Relaxed surfaces of Ni2Ge (Pnma)

Miller indices refer to the conventional cell with roughly a = 5.1 Å, b = 3.8 Å, c = 7.2 Å. A slab's termination, or an adsorbate's site, needn't be the most stable one. Unless it was free, the lattice is the bulk crystal's, which may come from another functional.

A (100) slab (8 Ge and 16 Ni atoms), relaxed in RPBE:
24
Lattice="3.8668 0 0 0 7.3375 0 0 0 23.9371" pbc="T T F"
Ni 0.967 5.916 7.285
Ge 2.9 4.605 7.689
Ge 0.967 0.907 7.764
Ni 0.967 3.303 7.975
Ni 2.9 6.937 8.537
Ni 2.9 2.094 9.089
Ni 0.967 5.234 9.704
Ni 0.967 0.476 10.198
Ge 0.967 2.888 10.393
Ge 2.9 6.477 10.853
Ni 2.9 4.116 11.166
Ni 2.9 1.492 11.669
Ni 0.967 5.846 12.268
Ni 0.967 3.221 12.771
Ge 0.967 0.86 13.084
Ge 2.9 4.45 13.544
Ni 2.9 6.862 13.739
Ni 2.9 2.104 14.233
Ni 0.967 5.244 14.848
Ni 0.967 0.401 15.4
Ni 2.9 4.035 15.963
Ge 0.967 2.733 16.248
Ge 2.9 6.431 16.173
Ni 2.9 1.422 16.652

A (100) slab with CO added as an adsorbate (1 C, 16 Ge, 32 Ni and 1 O atoms), relaxed in RPBE with the first 32 atoms held:
50
Lattice="-7.7336 0 0 -3.8668 -7.3375 0 0 0 23.9371" pbc="T T F"
Ni -6.767 -1.422 6.035
Ni -2.9 -1.422 6.035
Ge -8.7 -2.733 6.439
Ge -4.834 -2.733 6.439
Ge -10.634 -6.431 6.514
Ge -6.767 -6.431 6.514
Ni -6.767 -4.035 6.725
Ni -2.9 -4.035 6.725
Ni -4.834 -0.401 7.287
Ni -0.967 -0.401 7.287
Ni -8.7 -5.244 7.839
Ni -4.834 -5.244 7.839
Ni -6.767 -2.104 8.454
Ni -2.9 -2.104 8.454
Ni -10.634 -6.862 8.948
Ni -6.767 -6.862 8.948
Ge -6.767 -4.45 9.143
Ge -2.9 -4.45 9.143
Ge -4.834 -0.86 9.603
Ge -0.967 -0.86 9.603
Ni -8.7 -3.221 9.916
Ni -4.834 -3.221 9.916
Ni -8.7 -5.846 10.419
Ni -4.834 -5.846 10.419
Ni -6.767 -1.492 11.018
Ni -2.9 -1.492 11.018
Ni -6.767 -4.116 11.521
Ni -2.9 -4.116 11.521
Ge -10.634 -6.477 11.834
Ge -6.767 -6.477 11.834
Ge -8.7 -2.888 12.294
Ge -4.834 -2.888 12.294
Ni -4.833 -0.474 12.46
Ni -0.967 -0.476 12.476
Ni -4.833 -5.232 12.977
Ni -8.7 -5.247 13.082
Ni -6.765 -2.079 13.594
Ni -2.902 -2.079 13.594
Ni -10.615 -6.92 14.138
Ni -6.785 -6.921 14.138
Ni -8.7 -3.252 14.72
Ni -4.834 -3.274 14.727
Ge -6.776 -4.589 14.881
Ge -2.891 -4.589 14.881
Ge -4.833 -0.874 14.889
Ge -0.967 -0.87 14.912
Ni -4.833 -5.884 15.371
Ni -8.7 -5.878 15.594
C -8.7 -5.88 17.371
O -8.699 -5.88 18.528

A (100) slab with CO added as an adsorbate (1 C, 16 Ge, 32 Ni and 1 O atoms), relaxed in RPBE with the first 32 atoms held:
50
Lattice="-7.7336 0 0 -3.8668 -7.3375 0 0 0 23.9371" pbc="T T F"
Ni -6.767 -1.422 6.035
Ni -2.9 -1.422 6.035
Ge -8.7 -2.733 6.439
Ge -4.834 -2.733 6.439
Ge -10.634 -6.431 6.514
Ge -6.767 -6.431 6.514
Ni -6.767 -4.035 6.725
Ni -2.9 -4.035 6.725
Ni -4.834 -0.401 7.287
Ni -0.967 -0.401 7.287
Ni -8.7 -5.244 7.839
Ni -4.834 -5.244 7.839
Ni -6.767 -2.104 8.454
Ni -2.9 -2.104 8.454
Ni -10.634 -6.862 8.948
Ni -6.767 -6.862 8.948
Ge -6.767 -4.45 9.143
Ge -2.9 -4.45 9.143
Ge -4.834 -0.86 9.603
Ge -0.967 -0.86 9.603
Ni -8.7 -3.221 9.916
Ni -4.834 -3.221 9.916
Ni -8.7 -5.846 10.419
Ni -4.834 -5.846 10.419
Ni -6.767 -1.492 11.018
Ni -2.9 -1.492 11.018
Ni -6.767 -4.116 11.521
Ni -2.9 -4.116 11.521
Ge -10.634 -6.477 11.834
Ge -6.767 -6.477 11.834
Ge -8.7 -2.888 12.294
Ge -4.834 -2.888 12.294
Ni -4.833 -0.481 12.526
Ni -0.966 -0.495 12.533
Ni -8.7 -5.223 12.944
Ni -4.833 -5.197 12.991
Ni -6.695 -2.139 13.629
Ni -2.971 -2.14 13.628
Ni -6.726 -6.951 14.163
Ni -10.671 -6.948 14.164
Ge -6.802 -4.583 14.608
Ge -2.861 -4.582 14.612
Ni -8.698 -3.207 14.706
Ge -4.832 -0.898 14.979
Ge -0.964 -0.825 15.026
Ni -4.832 -3.316 15.121
Ni -8.698 -5.886 15.327
Ni -4.834 -5.748 15.518
C -4.836 -4.39 16.813
O -4.838 -4.105 17.952
